Relaxed structures from a DFT study of F at the Σ9 (221)[1-10] symmetric tilt grain boundary in fcc Ir

They can include metastable forms and reference structures, such as a clean host or a free molecule. Learned potentials proposed many of the starting structures, and made any amorphous part.

A periodic cell (FIr151), relaxed in r2SCAN with the first 24 atoms held:
152
Lattice="5.4376 8.1564 0 -5.4376 8.1564 0 0 0 24.9579" pbc="T T T"
Ir -3.399 6.175 0.545
Ir -0.68 6.175 0.545
Ir 2.039 6.175 0.545
Ir -0.68 14.331 0.545
Ir -4.758 8.354 1.165
Ir -2.039 8.355 1.165
Ir 0.68 8.355 1.165
Ir 3.399 8.355 1.165
Ir -0.68 2.534 1.722
Ir -3.399 10.689 1.722
Ir -0.68 10.69 1.722
Ir 2.039 10.69 1.722
Ir -2.039 6.612 23.236
Ir 0.68 6.612 23.236
Ir 3.399 6.612 23.236
Ir 0.68 14.768 23.236
Ir -0.68 4.277 23.792
Ir 2.039 4.277 23.792
Ir -0.68 12.433 23.792
Ir 2.039 12.433 23.792
Ir 0.68 2.096 24.413
Ir -2.039 10.253 24.413
Ir 0.68 10.253 24.413
Ir 3.399 10.253 24.413
Ir -2.04 4.752 2.404
Ir 0.681 4.754 2.405
Ir -2.04 12.908 2.404
Ir 0.678 12.911 2.405
Ir -3.397 7.017 3.059
Ir -0.681 7.018 3.059
Ir 2.04 7.017 3.056
Ir -0.68 15.174 3.056
Ir 0.68 1.136 3.679
Ir -2.04 9.291 3.7
Ir 0.679 9.293 3.678
Ir 3.399 9.292 3.68
Ir -0.679 3.39 4.307
Ir 2.037 3.389 4.308
Ir -0.679 11.546 4.308
Ir 2.037 11.546 4.307
Ir -2.04 5.653 4.978
Ir 0.681 5.656 4.975
Ir 3.397 5.655 4.982
Ir 0.677 13.813 4.975
Ir -3.407 7.931 5.616
Ir -0.671 7.932 5.615
Ir 2.04 7.942 5.601
Ir 4.757 7.942 5.602
Ir 0.684 2.032 6.244
Ir -2.039 10.181 6.245
Ir 0.675 10.188 6.244
Ir 3.398 10.188 6.242
Ir -0.677 4.274 6.881
Ir 2.049 4.271 6.893
Ir -0.69 12.427 6.893
Ir 2.034 12.431 6.881
Ir -2.038 6.564 7.507
Ir 0.686 6.555 7.505
Ir 3.399 6.552 7.512
Ir 0.675 14.712 7.505
Ir -3.403 8.827 8.186
Ir -0.675 8.826 8.185
Ir 2.041 8.829 8.173
Ir 4.756 8.829 8.174
Ir 0.701 2.93 8.822
Ir 0.657 11.088 8.822
Ir 3.398 11.081 8.8
Ir -2.04 11.079 8.855
Ir -3.399 5.207 9.418
Ir -0.679 5.207 9.417
Ir 2.05 5.19 9.443
Ir -0.69 13.347 9.444
Ir 3.398 7.442 10.076
Ir -4.765 7.458 10.085
Ir -2.04 7.469 10.067
Ir 0.687 7.458 10.084
Ir -0.676 1.526 10.758
Ir -3.415 9.671 10.759
Ir -0.662 9.668 10.762
Ir 2.035 9.683 10.758
Ir -2.04 3.881 11.309
Ir 0.65 3.881 11.303
Ir 0.707 12.037 11.301
Ir 2.086 6.029 11.931
Ir -3.39 6.055 11.93
Ir -0.69 6.056 11.929
Ir -0.728 14.187 11.933
F -2.039 11.928 12.051
Ir 0.689 2.005 13.013
Ir -2.038 10.149 12.98
Ir 3.399 10.146 13.017
Ir 0.673 10.162 13.014
Ir -3.394 7.982 13.613
Ir -0.684 7.982 13.612
Ir 2.032 7.97 13.622
Ir 4.765 7.971 13.622
Ir -2.04 5.636 14.194
Ir 0.685 5.634 14.182
Ir 3.396 5.663 14.226
Ir 0.671 13.79 14.182
Ir -0.68 3.414 14.872
Ir 2.038 3.414 14.885
Ir -0.679 11.569 14.886
Ir 2.038 11.57 14.872
Ir 0.687 1.15 15.525
Ir -2.04 9.305 15.525
Ir 0.672 9.306 15.525
Ir 3.398 9.287 15.503
Ir -3.399 7.026 16.141
Ir -0.679 7.026 16.142
Ir 2.034 7.03 16.152
Ir -0.675 15.187 16.153
Ir -2.039 4.772 16.775
Ir 0.678 4.771 16.775
Ir -2.039 12.927 16.78
Ir 0.681 12.927 16.775
Ir -0.683 2.497 17.442
Ir -3.4 10.657 17.45
Ir -0.678 10.657 17.45
Ir 2.043 10.653 17.442
Ir -4.758 8.372 18.075
Ir -2.039 8.372 18.066
Ir 0.679 8.372 18.074
Ir 3.398 8.371 18.074
Ir -3.398 6.126 18.709
Ir -0.68 6.125 18.71
Ir 2.038 6.126 18.713
Ir -0.679 14.282 18.713
Ir -2.039 3.877 19.348
Ir 0.681 3.878 19.35
Ir 0.679 12.035 19.35
Ir -2.039 12.035 19.353
Ir -0.68 1.592 19.975
Ir -3.398 9.749 19.978
Ir -0.681 9.748 19.978
Ir 2.04 9.748 19.975
Ir -4.757 7.48 20.649
Ir -2.04 7.481 20.649
Ir 0.679 7.48 20.65
Ir 3.398 7.479 20.65
Ir -3.398 5.224 21.274
Ir -0.681 5.223 21.274
Ir 2.037 5.223 21.276
Ir -0.679 13.379 21.276
Ir 0.68 2.947 21.898
Ir -2.039 11.104 21.9
Ir 0.68 11.103 21.898
Ir 3.399 11.103 21.897
Ir -3.398 8.838 22.552
Ir -0.679 8.838 22.552
Ir 2.039 8.839 22.551
Ir 4.759 8.839 22.551

A periodic cell (FIr151), relaxed in r2SCAN with the first 24 atoms held:
152
Lattice="5.4376 8.1564 0 -5.4376 8.1564 0 0 0 24.9579" pbc="T T T"
Ir -3.399 6.175 0.545
Ir -0.68 6.175 0.545
Ir 2.039 6.175 0.545
Ir -0.68 14.331 0.545
Ir -4.758 8.354 1.165
Ir -2.039 8.355 1.165
Ir 0.68 8.355 1.165
Ir 3.399 8.355 1.165
Ir -0.68 2.534 1.722
Ir -3.399 10.689 1.722
Ir -0.68 10.69 1.722
Ir 2.039 10.69 1.722
Ir -2.039 6.612 23.236
Ir 0.68 6.612 23.236
Ir 3.399 6.612 23.236
Ir 0.68 14.768 23.236
Ir -0.68 4.277 23.792
Ir 2.039 4.277 23.792
Ir -0.68 12.433 23.792
Ir 2.039 12.433 23.792
Ir 0.68 2.096 24.413
Ir -2.039 10.253 24.413
Ir 0.68 10.253 24.413
Ir 3.399 10.253 24.413
Ir -2.039 4.761 2.405
Ir 0.68 4.761 2.405
Ir -2.04 12.919 2.403
Ir 0.68 12.919 2.403
Ir -3.397 7.029 3.057
Ir -0.679 7.03 3.058
Ir 2.038 7.029 3.058
Ir -0.68 15.187 3.055
Ir 0.681 1.152 3.678
Ir -2.037 9.31 3.687
Ir 0.677 9.31 3.687
Ir 3.398 9.308 3.677
Ir -0.68 3.409 4.307
Ir 2.041 3.408 4.309
Ir -0.679 11.579 4.316
Ir 2.037 11.565 4.309
Ir -2.04 5.679 4.977
Ir 0.68 5.68 4.977
Ir 3.399 5.683 4.975
Ir 0.678 13.84 4.975
Ir -3.395 7.965 5.604
Ir -0.679 7.962 5.611
Ir 2.037 7.966 5.604
Ir 4.759 7.964 5.603
Ir 0.684 2.06 6.237
Ir 3.394 10.216 6.237
Ir -2.04 10.21 6.254
Ir 0.681 10.209 6.254
Ir -0.68 4.305 6.874
Ir 2.043 4.308 6.88
Ir -0.68 12.469 6.891
Ir 2.034 12.465 6.878
Ir -2.037 6.582 7.511
Ir 0.68 6.581 7.511
Ir 3.398 6.593 7.512
Ir 0.682 14.748 7.512
Ir -3.395 8.852 8.182
Ir -0.679 8.871 8.181
Ir 2.037 8.851 8.183
Ir 4.759 8.87 8.153
Ir 0.688 2.972 8.796
Ir -2.031 11.132 8.828
Ir 0.672 11.133 8.826
Ir 3.391 11.128 8.795
Ir -0.68 5.23 9.426
Ir -3.421 5.233 9.456
Ir 2.063 5.232 9.458
Ir -0.68 13.395 9.458
Ir -4.716 7.536 10.036
Ir 3.361 7.535 10.036
Ir -2.031 7.507 10.079
Ir 0.672 7.51 10.08
Ir -0.681 1.606 10.699
Ir -3.393 9.752 10.751
Ir -0.679 9.752 10.754
Ir 2.034 9.75 10.751
Ir -2.035 3.888 11.325
Ir 0.676 3.888 11.324
Ir -2.023 12.146 11.401
Ir 0.665 12.132 11.389
Ir -3.358 6.078 11.933
Ir -0.681 6.086 11.927
Ir 1.99 6.081 11.934
F -0.686 15.218 11.86
Ir 0.668 1.941 13.009
Ir -2.041 10.114 13.014
Ir 0.682 10.114 13.015
Ir 3.41 10.097 13.01
Ir -3.404 7.926 13.647
Ir 2.042 7.926 13.647
Ir -0.682 7.943 13.659
Ir 4.756 7.885 13.71
Ir 3.402 5.553 14.137
Ir 0.673 13.717 14.149
Ir -2.039 5.586 14.193
Ir 0.673 5.586 14.195
Ir -0.682 3.366 14.875
Ir 2.031 3.365 14.877
Ir -0.681 11.537 14.868
Ir 2.043 11.523 14.878
Ir 0.673 1.099 15.527
Ir -2.039 9.267 15.534
Ir 0.677 9.267 15.533
Ir 3.404 9.255 15.528
Ir -3.401 6.978 16.145
Ir 2.04 6.977 16.145
Ir -0.68 15.105 16.134
Ir -0.68 6.986 16.155
Ir -2.039 4.732 16.781
Ir 0.678 4.732 16.78
Ir -2.043 12.885 16.785
Ir 0.682 12.884 16.786
Ir -3.402 10.622 17.449
Ir -0.68 10.627 17.446
Ir 2.042 10.622 17.449
Ir -0.68 2.466 17.45
Ir -4.762 8.334 18.072
Ir -2.043 8.339 18.071
Ir 0.682 8.339 18.071
Ir 3.4 8.333 18.073
Ir -3.399 6.096 18.715
Ir -0.68 6.098 18.716
Ir 2.038 6.096 18.714
Ir -0.68 14.253 18.72
Ir -2.037 3.853 19.353
Ir 0.678 3.853 19.354
Ir -2.039 12.011 19.351
Ir 0.679 12.012 19.351
Ir -0.681 1.568 19.977
Ir -3.401 9.724 19.975
Ir -0.68 9.724 19.974
Ir 2.04 9.725 19.976
Ir -4.759 7.461 20.65
Ir -2.04 7.462 20.651
Ir 0.679 7.462 20.651
Ir 3.398 7.46 20.651
Ir -3.399 5.207 21.278
Ir -0.68 5.208 21.278
Ir 2.038 5.207 21.278
Ir -0.681 13.363 21.281
Ir 0.68 2.935 21.899
Ir -2.04 11.091 21.895
Ir 0.681 11.091 21.895
Ir 3.399 11.091 21.898
Ir -3.398 8.83 22.552
Ir -0.679 8.832 22.551
Ir 2.04 8.831 22.553
Ir 4.759 8.831 22.552

A periodic cell (FIr151), relaxed in r2SCAN with the first 24 atoms held:
152
Lattice="5.4376 8.1564 0 -5.4376 8.1564 0 0 0 24.9579" pbc="T T T"
Ir -3.399 6.175 0.545
Ir -0.68 6.175 0.545
Ir 2.039 6.175 0.545
Ir -0.68 14.331 0.545
Ir -4.758 8.354 1.165
Ir -2.039 8.355 1.165
Ir 0.68 8.355 1.165
Ir 3.399 8.355 1.165
Ir -0.68 2.534 1.722
Ir -3.399 10.689 1.722
Ir -0.68 10.69 1.722
Ir 2.039 10.69 1.722
Ir -2.039 6.612 23.236
Ir 0.68 6.612 23.236
Ir 3.399 6.612 23.236
Ir 0.68 14.768 23.236
Ir -0.68 4.277 23.792
Ir 2.039 4.277 23.792
Ir -0.68 12.433 23.792
Ir 2.039 12.433 23.792
Ir 0.68 2.096 24.413
Ir -2.039 10.253 24.413
Ir 0.68 10.253 24.413
Ir 3.399 10.253 24.413
Ir -2.039 4.755 2.402
Ir 0.678 4.756 2.401
Ir -2.039 12.911 2.402
Ir 0.677 12.911 2.402
Ir -3.4 7.018 3.057
Ir -0.68 7.017 3.071
Ir 2.039 7.018 3.057
Ir -0.68 15.178 3.054
Ir 0.68 1.139 3.676
Ir -2.04 9.294 3.674
Ir 0.679 9.294 3.674
Ir 3.397 9.295 3.676
Ir -0.681 3.389 4.305
Ir 2.039 3.392 4.301
Ir -0.681 11.548 4.31
Ir 2.036 11.548 4.302
Ir -2.048 5.652 4.981
Ir 0.684 5.652 4.98
Ir 3.399 5.659 4.974
Ir 0.675 13.816 4.975
Ir -3.402 7.945 5.603
Ir -0.68 7.939 5.595
Ir 2.041 7.946 5.603
Ir 4.757 7.945 5.6
Ir 0.68 2.033 6.24
Ir -2.038 10.189 6.243
Ir 0.677 10.188 6.243
Ir 3.397 10.19 6.241
Ir -0.681 4.277 6.875
Ir 2.038 4.281 6.876
Ir -0.681 12.43 6.881
Ir 2.036 12.437 6.876
Ir -2.039 6.565 7.502
Ir 0.678 6.565 7.503
Ir 3.402 6.565 7.5
Ir 0.676 14.72 7.5
Ir -0.681 8.826 8.13
Ir -3.385 8.846 8.186
Ir 2.023 8.845 8.187
Ir 4.757 8.832 8.17
Ir 0.688 2.933 8.793
Ir -2.027 11.065 8.825
Ir 0.662 11.062 8.826
Ir 3.387 11.091 8.794
Ir -3.391 5.238 9.43
Ir -0.682 5.185 9.415
Ir 2.029 5.238 9.429
Ir -0.68 13.322 9.419
Ir -2.069 7.442 10.081
Ir 0.705 7.442 10.081
Ir -4.769 7.459 10.073
Ir 3.409 7.457 10.073
Ir -3.454 9.699 10.744
Ir 2.094 9.7 10.742
Ir -0.68 1.515 10.771
F -0.675 8.876 11.006
Ir -2.044 3.862 11.303
Ir 0.681 3.861 11.302
Ir -2.034 11.99 11.297
Ir 0.671 11.989 11.296
Ir -0.681 6.024 11.943
Ir -0.681 14.18 11.943
Ir -3.422 6.016 11.952
Ir 2.059 6.016 11.952
Ir 0.677 1.996 13.029
Ir -2.046 10.193 13.017
Ir 0.689 10.194 13.017
Ir 3.404 10.151 13.028
Ir -3.383 7.984 13.609
Ir 2.023 7.985 13.609
Ir 4.757 7.965 13.632
Ir -0.68 7.977 13.664
Ir -2.039 5.643 14.208
Ir 0.675 5.644 14.209
Ir 3.399 5.644 14.216
Ir 0.675 13.801 14.217
Ir -0.68 3.411 14.885
Ir 2.041 3.406 14.875
Ir -0.681 11.566 14.87
Ir 2.035 11.563 14.876
Ir 0.682 1.136 15.529
Ir -2.036 9.298 15.535
Ir 0.675 9.298 15.536
Ir 3.393 9.293 15.529
Ir -3.398 7.029 16.152
Ir -0.68 7.026 16.165
Ir 2.038 7.029 16.152
Ir -0.68 15.183 16.156
Ir -2.043 4.762 16.773
Ir 0.684 4.761 16.773
Ir -2.039 12.927 16.787
Ir 0.68 12.927 16.787
Ir -0.68 2.494 17.45
Ir -3.399 10.655 17.454
Ir -0.681 10.658 17.451
Ir 2.039 10.655 17.454
Ir -4.758 8.37 18.082
Ir -2.04 8.37 18.085
Ir 0.679 8.37 18.085
Ir 3.397 8.37 18.082
Ir -3.398 6.122 18.715
Ir -0.68 6.124 18.718
Ir 2.038 6.122 18.715
Ir -0.68 14.279 18.718
Ir -2.038 3.877 19.353
Ir 0.678 3.877 19.353
Ir -2.04 12.033 19.355
Ir 0.68 12.033 19.355
Ir -0.68 1.592 19.981
Ir -3.399 9.75 19.982
Ir -0.68 9.749 19.983
Ir 2.039 9.75 19.981
Ir -4.759 7.479 20.652
Ir -2.041 7.48 20.651
Ir 0.68 7.48 20.651
Ir 3.399 7.48 20.652
Ir -3.399 5.224 21.278
Ir -0.68 5.222 21.278
Ir 2.037 5.224 21.278
Ir -0.681 13.379 21.279
Ir 0.68 2.947 21.902
Ir -2.039 11.104 21.902
Ir 0.68 11.104 21.902
Ir 3.399 11.104 21.902
Ir -3.398 8.837 22.552
Ir -0.679 8.839 22.554
Ir 2.039 8.838 22.551
Ir 4.759 8.837 22.553

A periodic cell (FIr151), relaxed in r2SCAN with the first 24 atoms held:
152
Lattice="5.4376 8.1564 0 -5.4376 8.1564 0 0 0 24.9579" pbc="T T T"
Ir -3.399 6.175 0.545
Ir -0.68 6.175 0.545
Ir 2.039 6.175 0.545
Ir -0.68 14.331 0.545
Ir -4.758 8.354 1.165
Ir -2.039 8.355 1.165
Ir 0.68 8.355 1.165
Ir 3.399 8.355 1.165
Ir -0.68 2.534 1.722
Ir -3.399 10.689 1.722
Ir -0.68 10.69 1.722
Ir 2.039 10.69 1.722
Ir -2.039 6.612 23.236
Ir 0.68 6.612 23.236
Ir 3.399 6.612 23.236
Ir 0.68 14.768 23.236
Ir -0.68 4.277 23.792
Ir 2.039 4.277 23.792
Ir -0.68 12.433 23.792
Ir 2.039 12.433 23.792
Ir 0.68 2.096 24.413
Ir -2.039 10.253 24.413
Ir 0.68 10.253 24.413
Ir 3.399 10.253 24.413
Ir -2.039 4.757 2.403
Ir 0.68 4.756 2.405
Ir -2.04 12.92 2.422
Ir 0.679 12.913 2.404
Ir -3.399 7.023 3.055
Ir -0.679 7.023 3.055
Ir 2.037 7.023 3.055
Ir -0.678 15.18 3.055
Ir 0.679 1.141 3.674
Ir -2.039 9.296 3.678
Ir 0.681 9.298 3.674
Ir 3.398 9.295 3.682
Ir -0.681 3.396 4.302
Ir 2.031 3.391 4.314
Ir -0.672 11.547 4.314
Ir 2.041 11.554 4.302
Ir -2.04 5.666 4.974
Ir 0.679 5.669 4.979
Ir 3.398 5.67 4.97
Ir 0.678 13.826 4.978
Ir -3.398 7.951 5.604
Ir -0.679 7.951 5.603
Ir 2.043 7.951 5.609
Ir 4.755 7.95 5.609
Ir 0.683 2.039 6.24
Ir -2.038 10.206 6.237
Ir 0.677 10.196 6.239
Ir 3.399 10.193 6.236
Ir -0.68 4.287 6.874
Ir 2.044 4.296 6.882
Ir 2.039 12.443 6.873
Ir -0.684 12.452 6.882
Ir -2.038 6.567 7.499
Ir 0.697 6.578 7.516
Ir 3.398 6.583 7.533
Ir 0.663 14.734 7.516
Ir -3.396 8.844 8.167
Ir -0.681 8.845 8.168
Ir 2.033 8.833 8.177
Ir 4.767 8.834 8.177
Ir 0.678 2.947 8.788
Ir -2.04 11.107 8.798
Ir 0.68 11.103 8.788
Ir 3.398 11.058 8.8
Ir -3.397 5.206 9.418
Ir -0.679 5.206 9.418
Ir 2.05 5.252 9.438
Ir -0.69 13.409 9.439
Ir -4.705 7.463 10.055
Ir -2.038 7.479 10.076
Ir 0.628 7.463 10.056
Ir -0.622 1.559 10.728
Ir 1.981 9.716 10.729
F 3.398 8.074 10.828
Ir -3.388 9.708 10.75
Ir -0.689 9.712 10.75
Ir 0.665 3.843 11.3
Ir -2.038 3.896 11.318
Ir 0.696 11.999 11.299
Ir -2.039 12.068 11.304
Ir -3.407 6.049 11.933
Ir -0.671 6.05 11.933
Ir 2.012 6.037 11.93
Ir -0.653 14.193 11.929
Ir 0.683 1.962 13.031
Ir -2.038 10.135 13.018
Ir 0.677 10.119 13.031
Ir 3.398 10.155 13.011
Ir -3.4 7.951 13.641
Ir -0.681 7.951 13.642
Ir 2.036 7.945 13.654
Ir 4.759 7.944 13.654
Ir -2.041 5.615 14.204
Ir 0.683 5.62 14.198
Ir 3.397 5.616 14.177
Ir 0.674 13.777 14.198
Ir -0.679 3.39 14.879
Ir 2.039 3.393 14.878
Ir -0.682 11.549 14.878
Ir 2.036 11.546 14.88
Ir 0.679 1.128 15.541
Ir -2.041 9.285 15.531
Ir 0.678 9.283 15.542
Ir 3.397 9.287 15.527
Ir -3.4 7.006 16.152
Ir -0.679 7.006 16.152
Ir 2.041 7.013 16.163
Ir -0.682 15.169 16.162
Ir -2.039 4.752 16.781
Ir 0.68 4.754 16.778
Ir -2.039 12.912 16.776
Ir 0.679 12.911 16.779
Ir -0.68 2.488 17.454
Ir -3.399 10.645 17.454
Ir -0.68 10.645 17.453
Ir 2.038 10.645 17.454
Ir -4.758 8.358 18.082
Ir -2.041 8.358 18.077
Ir 0.678 8.358 18.082
Ir 3.398 8.361 18.08
Ir -3.398 6.114 18.716
Ir -0.68 6.114 18.716
Ir 2.039 6.114 18.718
Ir -0.681 14.27 18.718
Ir -2.039 3.868 19.354
Ir 0.68 3.87 19.354
Ir -2.039 12.025 19.352
Ir 0.679 12.026 19.354
Ir -0.68 1.584 19.981
Ir -3.399 9.74 19.98
Ir -0.68 9.74 19.981
Ir 2.039 9.74 19.981
Ir -4.758 7.473 20.652
Ir -2.04 7.472 20.652
Ir 0.679 7.473 20.652
Ir 3.398 7.472 20.653
Ir -3.4 5.217 21.278
Ir -0.68 5.217 21.278
Ir 2.038 5.217 21.278
Ir -0.68 13.373 21.279
Ir 0.68 2.942 21.901
Ir -2.039 11.1 21.901
Ir 0.68 11.099 21.901
Ir 3.399 11.099 21.902
Ir -3.398 8.835 22.553
Ir -0.68 8.835 22.553
Ir 2.039 8.835 22.553
Ir 4.759 8.835 22.553

A periodic cell (FIr152), relaxed in r2SCAN with the first 24 atoms held:
153
Lattice="5.4376 8.1564 0 -5.4376 8.1564 0 0 0 24.9579" pbc="T T T"
Ir -3.399 6.175 0.545
Ir -0.68 6.175 0.545
Ir 2.039 6.175 0.545
Ir -0.68 14.331 0.545
Ir -4.758 8.354 1.165
Ir -2.039 8.355 1.165
Ir 0.68 8.355 1.165
Ir 3.399 8.355 1.165
Ir -0.68 2.534 1.722
Ir -3.399 10.689 1.722
Ir -0.68 10.69 1.722
Ir 2.039 10.69 1.722
Ir -2.039 6.612 23.236
Ir 0.68 6.612 23.236
Ir 3.399 6.612 23.236
Ir 0.68 14.768 23.236
Ir -0.68 4.277 23.792
Ir 2.039 4.277 23.792
Ir -0.68 12.433 23.792
Ir 2.039 12.433 23.792
Ir 0.68 2.096 24.413
Ir -2.039 10.253 24.413
Ir 0.68 10.253 24.413
Ir 3.399 10.253 24.413
Ir -2.039 4.751 2.397
Ir 0.68 4.751 2.397
Ir -2.041 12.904 2.382
Ir 0.681 12.904 2.382
Ir -3.398 7.012 3.048
Ir 2.039 7.013 3.048
Ir -0.68 15.168 3.043
Ir -0.679 7.012 3.05
Ir 0.68 1.129 3.668
Ir -2.038 9.285 3.666
Ir 0.678 9.286 3.666
Ir 3.398 9.286 3.668
Ir -0.68 3.381 4.296
Ir 2.041 3.381 4.292
Ir -0.68 11.54 4.282
Ir 2.037 11.537 4.293
Ir 3.401 5.641 4.944
Ir 0.675 13.798 4.943
Ir -2.04 5.645 4.964
Ir 0.679 5.645 4.964
Ir -3.398 7.927 5.584
Ir -0.679 7.928 5.59
Ir 2.039 7.927 5.584
Ir 4.758 7.927 5.58
Ir 0.68 2.017 6.221
Ir -2.04 10.165 6.222
Ir 0.68 10.166 6.222
Ir 3.398 10.174 6.221
Ir -0.68 12.404 6.849
Ir -0.68 4.262 6.865
Ir 2.041 4.258 6.851
Ir 2.037 12.414 6.852
Ir -2.033 6.543 7.487
Ir 0.676 6.543 7.487
Ir 3.396 6.529 7.456
Ir 0.685 14.685 7.457
Ir -3.393 8.805 8.15
Ir 4.758 8.796 8.138
Ir -0.68 8.804 8.163
Ir 2.034 8.808 8.151
Ir 0.687 2.915 8.773
Ir -2.04 11.043 8.772
Ir 0.682 11.043 8.771
Ir 3.392 11.072 8.772
Ir -3.397 5.173 9.393
Ir -0.679 5.191 9.411
Ir 2.037 5.173 9.393
Ir -0.681 13.318 9.37
Ir -4.713 7.399 9.948
Ir 3.353 7.4 9.947
Ir -2.041 7.44 10.079
Ir 0.682 7.442 10.078
Ir -0.68 1.622 10.639
Ir -3.42 9.631 10.777
Ir -0.679 9.64 10.767
Ir 2.061 9.629 10.782
Ir -2.045 3.856 11.285
Ir 0.685 3.857 11.285
Ir -2.055 11.955 11.266
Ir 0.692 11.955 11.265
Ir -3.423 6.012 11.934
Ir -0.68 6.032 11.937
Ir 2.063 6.011 11.934
Ir -0.68 13.969 11.935
F 4.76 7.951 11.95
Ir -2.044 10.155 13.034
Ir 0.686 10.157 13.035
Ir 0.683 2.059 13.067
Ir 3.398 10.215 13.068
Ir -3.406 7.981 13.648
Ir -0.68 7.977 13.636
Ir 2.047 7.982 13.644
Ir 4.758 8.043 13.905
Ir -2.047 5.665 14.216
Ir 0.686 5.665 14.218
Ir 3.401 5.673 14.231
Ir 0.675 13.83 14.233
Ir -0.68 3.443 14.9
Ir 2.047 3.436 14.907
Ir -0.68 11.585 14.893
Ir 2.03 11.593 14.906
Ir -2.031 9.318 15.548
Ir 0.672 9.318 15.547
Ir 0.71 1.197 15.6
Ir 3.369 9.354 15.601
Ir -3.394 7.047 16.17
Ir -0.68 7.045 16.165
Ir 2.036 7.048 16.169
Ir -0.68 15.183 16.23
Ir -2.04 4.793 16.802
Ir 0.681 4.793 16.802
Ir -2.039 12.943 16.806
Ir 0.68 12.943 16.807
Ir -0.68 2.524 17.48
Ir -3.39 10.678 17.483
Ir -0.68 10.67 17.468
Ir 2.03 10.679 17.482
Ir -4.757 8.381 18.112
Ir -2.036 8.384 18.099
Ir 0.676 8.384 18.099
Ir 3.395 8.381 18.113
Ir -3.399 6.138 18.736
Ir -0.68 6.137 18.729
Ir 2.039 6.138 18.736
Ir -0.68 14.289 18.77
Ir -2.041 3.892 19.368
Ir 0.682 3.892 19.368
Ir -2.033 12.05 19.376
Ir 0.674 12.051 19.377
Ir -0.68 1.602 19.998
Ir -3.396 9.759 19.996
Ir -0.679 9.759 19.994
Ir 2.036 9.76 19.996
Ir -4.756 7.49 20.67
Ir -2.038 7.489 20.664
Ir 0.678 7.488 20.664
Ir 3.396 7.489 20.67
Ir -3.397 5.231 21.291
Ir -0.68 5.23 21.286
Ir 2.037 5.23 21.29
Ir -0.68 13.386 21.307
Ir 0.68 2.952 21.907
Ir -2.038 11.107 21.91
Ir 0.68 11.107 21.91
Ir 3.399 11.109 21.907
Ir -3.397 8.842 22.565
Ir -0.679 8.841 22.564
Ir 2.039 8.842 22.565
Ir 4.759 8.843 22.564
